Relaxed structures from a DFT study of PEt3 adsorbed on hydroxylated α-Al2O3(0001), with 15.3 bridging OH per nm²

They can include metastable forms and reference structures, such as a clean host or a free molecule. Learned potentials proposed many of the starting structures, and made any amorphous part.

The free adsorbate (C6H15P), relaxed in r2SCAN+rVV10:
22
C6H15P
P 0.552 0.139 0.897
C -1.81 -0.986 1.946
C -0.611 -1.293 1.056
H -2.425 -1.874 2.101
H -1.49 -0.623 2.925
H -2.448 -0.219 1.504
H -0.939 -1.634 0.068
H -0.024 -2.109 1.487
C -1.182 0.896 -1.312
C -0.489 1.361 -0.036
H -1.873 0.075 -1.119
H -1.758 1.709 -1.758
H -0.464 0.557 -2.06
H 0.167 2.212 -0.245
H -1.222 1.737 0.683
C 2.599 0.519 -1.002
C 1.638 -0.526 -0.447
H 2.063 1.321 -1.513
H 3.189 0.974 -0.204
H 3.291 0.077 -1.722
H 2.2 -1.351 0.002
H 1.034 -0.961 -1.25

A slab (Al49C6H36O84P), relaxed in r2SCAN+rVV10 with the first 35 atoms held:
176
Lattice="12.5758 0 0 -6.2879 10.891 0 0 0 31" pbc="T T F"
Al 0.001 0 5
Al 8.085 1.556 5
Al 3.594 3.112 5
Al -0.897 4.668 5
Al 7.187 6.224 5
Al 2.696 7.78 5
Al -1.796 9.335 5
O 11.002 0.59 5.137
O 1.299 1.069 5.137
O 3.871 1.453 5.137
O 6.511 2.146 5.137
O 9.383 2.625 5.137
O -0.621 3.009 5.137
O 2.019 3.702 5.137
O 4.892 4.181 5.137
O 7.464 4.565 5.137
O -2.472 5.258 5.137
O 0.401 5.737 5.137
O 2.972 6.121 5.137
O 5.612 6.814 5.137
O -4.091 7.293 5.137
O -1.519 7.677 5.137
O 1.121 8.369 5.137
O 3.994 8.848 5.137
O 6.565 9.233 5.137
O -3.37 9.925 5.137
O -0.498 10.404 5.137
O 2.074 10.789 5.137
Al 5.391 1.038 6.002
Al 0.899 2.594 6.002
Al 8.984 4.149 6.002
Al 4.492 5.705 6.002
Al 0.001 7.261 6.002
Al -4.49 8.817 6.002
Al 3.594 10.373 6.002
Al 2.695 0.52 6.281
Al 10.78 2.075 6.281
Al 6.288 3.631 6.281
Al 1.797 5.187 6.281
Al -2.694 6.742 6.28
Al 5.391 8.299 6.281
Al 0.899 9.854 6.28
O 4.275 0.066 7.281
O 6.789 0.559 7.278
O 9.597 0.933 7.279
O -0.217 1.622 7.279
O 2.298 2.116 7.277
O 5.106 2.489 7.28
O 7.868 3.177 7.282
O 10.381 3.671 7.279
O 0.615 4.045 7.278
O 3.378 4.734 7.28
O 5.891 5.227 7.279
O 8.7 5.601 7.279
O -1.114 6.289 7.281
O 1.4 6.783 7.279
O 4.209 7.157 7.28
O 6.97 7.845 7.281
O -3.092 8.338 7.278
O -0.283 8.712 7.278
O 2.479 9.401 7.281
O 4.993 9.894 7.279
O -4.775 10.267 7.278
Al -1.795 9.334 8.149
Al 0.002 0 8.152
Al 8.086 1.554 8.151
Al 3.594 3.112 8.153
Al -0.896 4.666 8.15
Al 7.188 6.223 8.151
Al 2.697 7.778 8.151
Al 5.385 1.039 8.611
Al 0.897 2.594 8.612
Al 8.98 4.15 8.611
Al 4.489 5.706 8.612
Al -0.001 7.261 8.61
Al -4.494 8.819 8.612
Al 3.592 10.374 8.611
O 8.361 0.121 9.464
O 11.185 0.477 9.468
O 1.109 0.96 9.458
O 3.867 1.676 9.464
O 6.694 2.033 9.47
O 9.196 2.521 9.467
O -0.622 3.234 9.463
O 2.204 3.594 9.463
O 4.705 4.078 9.467
O 7.462 4.789 9.465
O -2.289 5.146 9.469
O 0.213 5.633 9.467
O 2.971 6.344 9.466
O 5.796 6.702 9.471
O 8.298 7.189 9.466
O -1.519 7.9 9.461
O 1.306 8.257 9.468
O 3.807 8.744 9.467
O 6.565 9.454 9.467
O -3.188 9.811 9.47
O -0.681 10.299 9.464
Al 2.689 0.517 10.395
Al 10.782 2.073 10.385
Al 6.288 3.63 10.384
Al 1.798 5.183 10.386
Al -2.694 6.742 10.381
Al 5.391 8.299 10.388
Al 0.902 9.853 10.382
Al 12.558 0.02 10.726
Al 8.062 1.578 10.724
Al 3.569 3.124 10.726
Al -0.922 4.688 10.722
Al 7.164 6.245 10.723
Al 2.675 7.799 10.722
Al -1.815 9.357 10.717
O 6.943 0.441 11.618
H 4.819 0.618 11.621
O 9.604 1.1 11.569
O -0.424 1.546 11.623
O 2.422 2.005 11.573
H 0.335 2.154 11.639
O 5.117 2.656 11.564
O 7.662 3.099 11.631
O -2.045 3.555 11.611
O 0.619 4.217 11.571
O 3.172 4.649 11.635
O 6.041 5.112 11.615
O 8.706 5.771 11.571
O -1.321 6.212 11.629
O 1.552 6.666 11.613
H -0.565 6.824 11.645
O 4.215 7.323 11.571
O 6.767 7.769 11.63
O -2.935 8.222 11.61
H 7.516 8.39 11.642
O -0.273 8.876 11.565
O 2.274 9.321 11.629
O 5.141 9.779 11.613
H 3.029 9.934 11.649
O -4.771 10.447 11.587
O -2.21 10.88 11.616
H 8.418 3.712 11.651
H 3.927 5.262 11.652
H 7.364 0.142 12.428
H -1.637 3.263 12.43
H 6.449 4.819 12.434
H 1.959 6.375 12.433
H -2.523 7.906 12.418
H 5.547 9.501 12.437
H 9.774 1.365 12.472
H 2.613 1.733 12.48
H 5.271 2.946 12.462
H 0.777 4.489 12.474
H 8.865 6.046 12.473
H 4.381 7.595 12.473
H -0.083 9.123 12.469
H -4.609 10.772 12.482
H -2.129 9.609 13.812
H 5.085 1.211 13.856
H 3.734 3.377 13.998
H -4.459 8.708 13.959
P 2.933 0.553 14.633
C -2.701 9.723 14.737
C 4.523 1.484 14.756
C 4.332 2.997 14.832
H 5.296 3.513 14.816
H -3.356 7.658 14.848
C -3.792 8.661 14.822
H 5.106 1.124 15.611
H -2 9.635 15.573
H -4.394 8.771 15.727
H 3.828 3.291 15.756
H 1.243 0.246 16.302
C 2.176 0.817 16.303
H 1.869 1.867 16.332
C 3.011 0.47 17.531
H -3 10.306 17.544
H 3.933 1.054 17.57
H 2.456 0.674 18.449

A slab (Al49C6H36O84P), relaxed in r2SCAN+rVV10 with the first 35 atoms held:
176
Lattice="12.5758 0 0 -6.2879 10.891 0 0 0 31" pbc="T T F"
Al 0.001 0 5
Al 8.085 1.556 5
Al 3.594 3.112 5
Al -0.897 4.668 5
Al 7.187 6.224 5
Al 2.696 7.78 5
Al -1.796 9.335 5
O 11.002 0.59 5.137
O 1.299 1.069 5.137
O 3.871 1.453 5.137
O 6.511 2.146 5.137
O 9.383 2.625 5.137
O -0.621 3.009 5.137
O 2.019 3.702 5.137
O 4.892 4.181 5.137
O 7.464 4.565 5.137
O -2.472 5.258 5.137
O 0.401 5.737 5.137
O 2.972 6.121 5.137
O 5.612 6.814 5.137
O -4.091 7.293 5.137
O -1.519 7.677 5.137
O 1.121 8.369 5.137
O 3.994 8.848 5.137
O 6.565 9.233 5.137
O -3.37 9.925 5.137
O -0.498 10.404 5.137
O 2.074 10.789 5.137
Al 5.391 1.038 6.002
Al 0.899 2.594 6.002
Al 8.984 4.149 6.002
Al 4.492 5.705 6.002
Al 0.001 7.261 6.002
Al -4.49 8.817 6.002
Al 3.594 10.373 6.002
Al 2.695 0.519 6.281
Al 10.78 2.075 6.281
Al 6.288 3.631 6.281
Al 1.798 5.186 6.281
Al -2.694 6.742 6.281
Al 5.391 8.299 6.281
Al 0.899 9.854 6.28
O 4.275 0.065 7.281
O 6.789 0.559 7.278
O 9.597 0.933 7.279
O -0.217 1.622 7.279
O 2.297 2.115 7.277
O 5.106 2.489 7.28
O 7.868 3.177 7.282
O 10.381 3.671 7.279
O 0.615 4.045 7.278
O 3.378 4.734 7.28
O 5.891 5.227 7.279
O 8.699 5.6 7.279
O -1.114 6.288 7.281
O 1.399 6.782 7.279
O 4.208 7.156 7.28
O 6.97 7.844 7.281
O -3.092 8.338 7.278
O -0.283 8.712 7.279
O 2.479 9.4 7.281
O 4.992 9.894 7.279
O -4.775 10.266 7.278
Al -1.796 9.333 8.149
Al 0.002 0 8.152
Al 8.085 1.554 8.151
Al 3.593 3.111 8.153
Al -0.896 4.665 8.15
Al 7.188 6.222 8.151
Al 2.697 7.778 8.151
Al 5.385 1.039 8.612
Al 0.897 2.593 8.612
Al 8.98 4.149 8.611
Al 4.489 5.705 8.612
Al -0.001 7.261 8.61
Al -4.494 8.819 8.611
Al 3.592 10.373 8.611
O 8.361 0.121 9.464
O 11.184 0.476 9.468
O 1.108 0.959 9.457
O 3.867 1.675 9.464
O 6.694 2.032 9.47
O 9.196 2.521 9.467
O -0.623 3.233 9.463
O 2.203 3.594 9.463
O 4.705 4.077 9.467
O 7.462 4.788 9.465
O -2.289 5.146 9.469
O 0.213 5.633 9.467
O 2.971 6.343 9.466
O 5.796 6.701 9.47
O 8.298 7.188 9.465
O -1.519 7.9 9.461
O 1.306 8.256 9.468
O 3.807 8.743 9.467
O 6.563 9.454 9.465
O -3.187 9.811 9.469
O -0.682 10.299 9.465
Al 2.688 0.514 10.394
Al 10.781 2.072 10.385
Al 6.288 3.63 10.385
Al 1.798 5.182 10.386
Al -2.694 6.742 10.382
Al 5.39 8.298 10.387
Al 0.902 9.853 10.383
Al 12.557 0.019 10.725
Al 8.062 1.577 10.724
Al 3.569 3.123 10.726
Al -0.922 4.688 10.722
Al 7.164 6.245 10.723
Al 2.674 7.798 10.722
Al -1.815 9.357 10.718
O 6.944 0.44 11.619
H 4.814 0.618 11.625
O 9.604 1.099 11.569
O -0.424 1.544 11.625
O 2.42 2.004 11.572
H 0.336 2.152 11.64
O 5.116 2.654 11.565
O 7.662 3.099 11.631
O -2.045 3.555 11.612
O 0.618 4.216 11.572
O 3.171 4.647 11.635
O 6.041 5.111 11.615
O 8.706 5.771 11.571
O -1.32 6.21 11.629
O 1.552 6.665 11.614
H -0.565 6.822 11.645
O 4.215 7.322 11.57
O 6.767 7.769 11.628
O -2.934 8.221 11.609
H 7.512 8.394 11.633
O -0.273 8.876 11.565
O 2.274 9.32 11.63
O 5.141 9.778 11.613
H 3.03 9.932 11.649
O -4.772 10.443 11.582
O -2.213 10.877 11.619
H 8.417 3.711 11.651
H 3.926 5.26 11.653
H 7.367 0.142 12.428
H -1.636 3.263 12.43
H 6.45 4.819 12.434
H 1.959 6.374 12.433
H -2.522 7.908 12.418
H 5.548 9.499 12.436
H 9.774 1.365 12.472
H 2.61 1.728 12.477
H 5.267 2.941 12.465
H 0.776 4.489 12.475
H 8.866 6.048 12.473
H 4.381 7.594 12.472
H -0.084 9.128 12.468
H -4.607 10.758 12.481
H 5.034 1.136 13.842
H -4.399 8.629 13.843
H 3.696 3.326 14.008
H -2.071 9.543 13.989
P 2.875 0.494 14.628
C 4.473 1.415 14.739
C 4.312 2.931 14.822
H 5.286 3.426 14.776
C -3.847 8.596 14.784
C -2.764 9.669 14.827
H -3.408 7.599 14.881
H 5.035 1.043 15.604
H 0.295 1.722 15.582
H -4.562 8.71 15.601
H 3.848 3.231 15.763
H -2.18 9.605 15.753
H 1.555 2.889 15.951
C 2.128 0.813 16.294
C 1.107 1.948 16.276
H -4.65 10.777 16.604
H 2.925 1.005 17.022
H 0.676 2.109 17.266

A slab (Al49C6H36O84P), relaxed in r2SCAN+rVV10 with the first 35 atoms held:
176
Lattice="12.5758 0 0 -6.2879 10.891 0 0 0 31" pbc="T T F"
Al 0.001 0 5
Al 8.085 1.556 5
Al 3.594 3.112 5
Al -0.897 4.668 5
Al 7.187 6.224 5
Al 2.696 7.78 5
Al -1.796 9.335 5
O 11.002 0.59 5.137
O 1.299 1.069 5.137
O 3.871 1.453 5.137
O 6.511 2.146 5.137
O 9.383 2.625 5.137
O -0.621 3.009 5.137
O 2.019 3.702 5.137
O 4.892 4.181 5.137
O 7.464 4.565 5.137
O -2.472 5.258 5.137
O 0.401 5.737 5.137
O 2.972 6.121 5.137
O 5.612 6.814 5.137
O -4.091 7.293 5.137
O -1.519 7.677 5.137
O 1.121 8.369 5.137
O 3.994 8.848 5.137
O 6.565 9.233 5.137
O -3.37 9.925 5.137
O -0.498 10.404 5.137
O 2.074 10.789 5.137
Al 5.391 1.038 6.002
Al 0.899 2.594 6.002
Al 8.984 4.149 6.002
Al 4.492 5.705 6.002
Al 0.001 7.261 6.002
Al -4.49 8.817 6.002
Al 3.594 10.373 6.002
Al 2.696 0.519 6.28
Al 10.78 2.075 6.281
Al 6.289 3.631 6.281
Al 1.797 5.187 6.281
Al -2.694 6.743 6.281
Al 5.39 8.299 6.281
Al 0.899 9.854 6.281
O 4.274 0.066 7.28
O 6.788 0.56 7.278
O 9.598 0.933 7.279
O -0.216 1.622 7.281
O 2.298 2.115 7.279
O 5.106 2.489 7.278
O 7.869 3.177 7.281
O 10.382 3.67 7.279
O 0.615 4.044 7.279
O 3.377 4.733 7.28
O 5.891 5.227 7.278
O 8.7 5.6 7.279
O -1.114 6.288 7.28
O 1.399 6.782 7.278
O 4.208 7.156 7.279
O 6.97 7.845 7.282
O -3.092 8.339 7.279
O -0.284 8.711 7.277
O 2.479 9.401 7.28
O 4.993 9.894 7.278
O -4.775 10.268 7.279
Al 3.595 3.112 8.149
Al -6.287 10.89 8.15
Al 8.085 1.554 8.153
Al -0.897 4.666 8.151
Al 7.188 6.222 8.151
Al 2.695 7.779 8.151
Al -1.794 9.335 8.15
Al 5.389 1.037 8.611
Al 0.896 2.595 8.611
Al 8.98 4.148 8.611
Al 4.489 5.708 8.611
Al -0.001 7.262 8.611
Al -4.494 8.818 8.611
Al 3.589 10.374 8.613
O 8.357 0.121 9.463
O 11.187 0.478 9.468
O 1.113 0.965 9.466
O 3.871 1.679 9.466
O 6.693 2.037 9.467
O 9.196 2.519 9.468
O -0.622 3.232 9.465
O 2.203 3.591 9.468
O 4.706 4.079 9.465
O 7.463 4.789 9.465
O -2.289 5.145 9.469
O 0.213 5.632 9.466
O 2.971 6.345 9.464
O 5.796 6.701 9.471
O 8.298 7.188 9.466
O -1.522 7.898 9.461
O 1.304 8.256 9.466
O 3.809 8.744 9.464
O 6.565 9.456 9.466
O -3.189 9.812 9.472
O -0.688 10.296 9.459
Al 2.697 0.518 10.385
Al 10.779 2.073 10.387
Al 6.291 3.628 10.384
Al 1.797 5.188 10.387
Al -2.694 6.741 10.381
Al 5.391 8.297 10.388
Al 0.895 9.849 10.395
Al 12.554 0.02 10.72
Al 8.062 1.567 10.727
Al 3.571 3.136 10.717
Al -0.92 4.689 10.723
Al 7.165 6.244 10.723
Al 2.672 7.804 10.722
Al -1.813 9.351 10.721
O 6.917 0.449 11.583
H 4.842 0.594 11.618
O 9.607 1.095 11.564
O -0.421 1.542 11.629
O 2.445 2.003 11.608
H 0.33 2.159 11.646
O 5.108 2.67 11.58
O 7.666 3.095 11.628
O -2.045 3.556 11.612
H 8.424 3.705 11.645
O 0.621 4.212 11.57
O 3.17 4.654 11.63
O 6.048 5.108 11.618
O 8.708 5.768 11.569
O -1.318 6.213 11.627
O 1.546 6.668 11.606
H -0.566 6.831 11.642
O 4.213 7.323 11.57
O 6.766 7.765 11.632
O -2.942 8.221 11.611
O -0.28 8.884 11.577
O 2.27 9.321 11.621
O 5.146 9.778 11.613
O -4.768 10.441 11.579
O -2.212 10.883 11.623
H 3.918 5.276 11.651
H 7.52 8.378 11.655
H 3.01 9.949 11.655
H 2.841 1.728 12.438
H -1.648 3.264 12.436
H 6.469 4.817 12.431
H 1.936 6.394 12.44
H -2.524 7.91 12.418
H 5.552 9.488 12.433
H 7.148 0.16 12.472
H 9.774 1.323 12.477
H 5.247 3.01 12.464
H 0.788 4.48 12.472
H 8.879 6.038 12.471
H 4.372 7.598 12.472
H -0.114 9.186 12.48
H -4.637 10.753 12.474
H -2.635 9.708 13.829
H 4.536 1.308 13.856
H 6.872 2.193 13.892
H -1.332 7.532 14.139
P -0.52 10.356 14.678
C 5.141 1.199 14.762
C 6.246 2.25 14.786
H 5.822 3.258 14.834
C -2.133 9.463 14.771
H -2.946 7.452 14.857
C -1.975 7.952 14.918
H 4.466 1.314 15.617
H -2.747 9.87 15.582
H 6.891 2.136 15.661
H -1.534 7.685 15.88
H 0.516 9.044 16.389
C 0.201 10.091 16.363
H 1.13 10.67 16.386
H 5.344 0.585 17.592
H -1.586 9.834 17.579
C -0.665 10.421 17.572
H -0.133 10.206 18.501

A slab (Al49C6H36O84P), relaxed in r2SCAN+rVV10 with the first 35 atoms held:
176
Lattice="12.5758 0 0 -6.2879 10.891 0 0 0 31" pbc="T T F"
Al 0.001 0 5
Al 8.085 1.556 5
Al 3.594 3.112 5
Al -0.897 4.668 5
Al 7.187 6.224 5
Al 2.696 7.78 5
Al -1.796 9.335 5
O 11.002 0.59 5.137
O 1.299 1.069 5.137
O 3.871 1.453 5.137
O 6.511 2.146 5.137
O 9.383 2.625 5.137
O -0.621 3.009 5.137
O 2.019 3.702 5.137
O 4.892 4.181 5.137
O 7.464 4.565 5.137
O -2.472 5.258 5.137
O 0.401 5.737 5.137
O 2.972 6.121 5.137
O 5.612 6.814 5.137
O -4.091 7.293 5.137
O -1.519 7.677 5.137
O 1.121 8.369 5.137
O 3.994 8.848 5.137
O 6.565 9.233 5.137
O -3.37 9.925 5.137
O -0.498 10.404 5.137
O 2.074 10.789 5.137
Al 5.391 1.038 6.002
Al 0.899 2.594 6.002
Al 8.984 4.149 6.002
Al 4.492 5.705 6.002
Al 0.001 7.261 6.002
Al -4.49 8.817 6.002
Al 3.594 10.373 6.002
Al 2.696 0.52 6.281
Al 10.78 2.075 6.28
Al 6.288 3.631 6.281
Al 1.797 5.187 6.281
Al -2.694 6.743 6.281
Al 5.391 8.299 6.281
Al 0.899 9.854 6.28
O 4.275 0.066 7.281
O 6.789 0.56 7.278
O 9.597 0.933 7.279
O -0.217 1.622 7.278
O 2.298 2.116 7.277
O 5.106 2.489 7.28
O 7.868 3.177 7.282
O 10.381 3.671 7.279
O 0.614 4.045 7.278
O 3.378 4.734 7.28
O 5.891 5.227 7.279
O 8.699 5.601 7.28
O -1.115 6.289 7.281
O 1.399 6.782 7.279
O 4.209 7.156 7.28
O 6.97 7.844 7.281
O -3.092 8.338 7.278
O -0.283 8.711 7.278
O 2.479 9.4 7.28
O 4.992 9.894 7.278
O -4.775 10.267 7.278
Al 0.003 0.001 8.149
Al -1.796 9.334 8.15
Al 8.085 1.554 8.151
Al 3.594 3.111 8.154
Al -0.897 4.666 8.151
Al 7.187 6.222 8.152
Al 2.697 7.778 8.151
Al 5.385 1.039 8.612
Al 0.897 2.595 8.611
Al 8.979 4.15 8.612
Al 4.489 5.705 8.613
Al -0.002 7.261 8.611
Al -4.494 8.818 8.611
Al 3.591 10.373 8.61
O 8.361 0.121 9.463
O 11.184 0.478 9.467
O 1.108 0.962 9.456
O 3.867 1.677 9.464
O 6.692 2.034 9.471
O 9.196 2.521 9.467
O -0.623 3.233 9.463
O 2.203 3.593 9.463
O 4.705 4.077 9.469
O 7.462 4.789 9.466
O -2.289 5.146 9.47
O 0.213 5.633 9.466
O 2.971 6.344 9.464
O 5.796 6.701 9.471
O 8.298 7.189 9.469
O -1.52 7.9 9.464
O 1.305 8.257 9.468
O 3.806 8.743 9.465
O 6.564 9.454 9.464
O -3.189 9.809 9.47
O -0.682 10.297 9.462
Al 2.691 0.518 10.392
Al 10.781 2.073 10.386
Al 6.286 3.63 10.39
Al 1.798 5.183 10.385
Al -2.694 6.742 10.383
Al 5.389 8.297 10.385
Al 0.901 9.854 10.383
Al 12.554 0.018 10.717
Al 8.062 1.577 10.722
Al 3.565 3.124 10.729
Al -0.921 4.687 10.723
Al 7.165 6.245 10.724
Al 2.672 7.799 10.722
Al -1.816 9.357 10.719
O 6.94 0.442 11.607
H 4.808 0.619 11.639
O 9.603 1.1 11.57
O -0.422 1.54 11.628
O 2.428 2.001 11.586
H 0.339 2.147 11.641
O 5.11 2.659 11.577
O 7.663 3.098 11.631
O -2.043 3.554 11.613
H 8.417 3.711 11.65
O 0.62 4.214 11.566
O 3.169 4.651 11.631
O 6.044 5.112 11.618
H 3.922 5.266 11.65
O 8.707 5.771 11.57
O -1.319 6.211 11.629
O 1.548 6.667 11.611
H -0.56 6.819 11.644
O 4.214 7.322 11.569
O 6.765 7.768 11.633
O -2.931 8.222 11.626
H 7.512 8.391 11.648
O -0.274 8.878 11.567
O 2.272 9.32 11.63
O 5.138 9.776 11.604
O -4.775 10.446 11.579
O -2.216 10.877 11.611
H 3.026 9.934 11.651
H 7.336 0.157 12.434
H -1.635 3.263 12.432
H 6.455 4.819 12.434
H 1.949 6.374 12.433
H -2.491 7.896 12.415
H 5.538 9.492 12.429
H 9.764 1.373 12.473
H 2.67 1.739 12.485
H 5.239 2.963 12.475
H 0.796 4.46 12.474
H 8.871 6.039 12.474
H 4.379 7.593 12.472
H -0.085 9.133 12.47
H -4.62 10.825 12.451
H 5.479 1.065 13.89
H -4.498 9.1 13.888
H -1.904 9.741 13.912
H 6.115 10.74 14.103
P 2.676 0.281 14.686
C 5.479 0.476 14.81
H 5.779 9.142 14.797
C -4.692 9.675 14.799
C -1.96 10.367 14.808
C 6.403 10.035 14.889
H 0.156 10.857 14.878
H -4.391 9.046 15.643
H 5.418 1.162 15.659
H -1.917 9.708 15.681
H 6.161 10.503 15.846
H 1.454 1.498 16.346
C 2.457 1.06 16.352
H 3.142 1.913 16.377
C 2.651 0.183 17.583
H -4.341 10.24 17.598
H -2.629 10.657 17.627
H 2.495 0.758 18.498

The free adsorbate (C6H15P), relaxed in r2SCAN+rVV10:
22
C6H15P
P -0.429 0.156 -0.96
C 0.962 2.584 -0.631
C 1.166 1.081 -0.792
H 1.916 3.114 -0.635
H 0.35 2.987 -1.44
H 0.461 2.818 0.31
H 1.759 0.68 0.036
H 1.73 0.876 -1.707
C -0.339 0.119 1.946
C -1.187 0.415 0.715
H 0.555 0.743 1.979
H -0.904 0.31 2.861
H -0.017 -0.923 1.973
H -2.1 -0.188 0.725
H -1.532 1.453 0.728
C -0.875 -2.614 -0.678
C 0.228 -1.569 -0.808
H -1.427 -2.495 0.256
H -1.592 -2.533 -1.498
H -0.464 -3.625 -0.69
H 0.809 -1.749 -1.718
H 0.93 -1.641 0.029
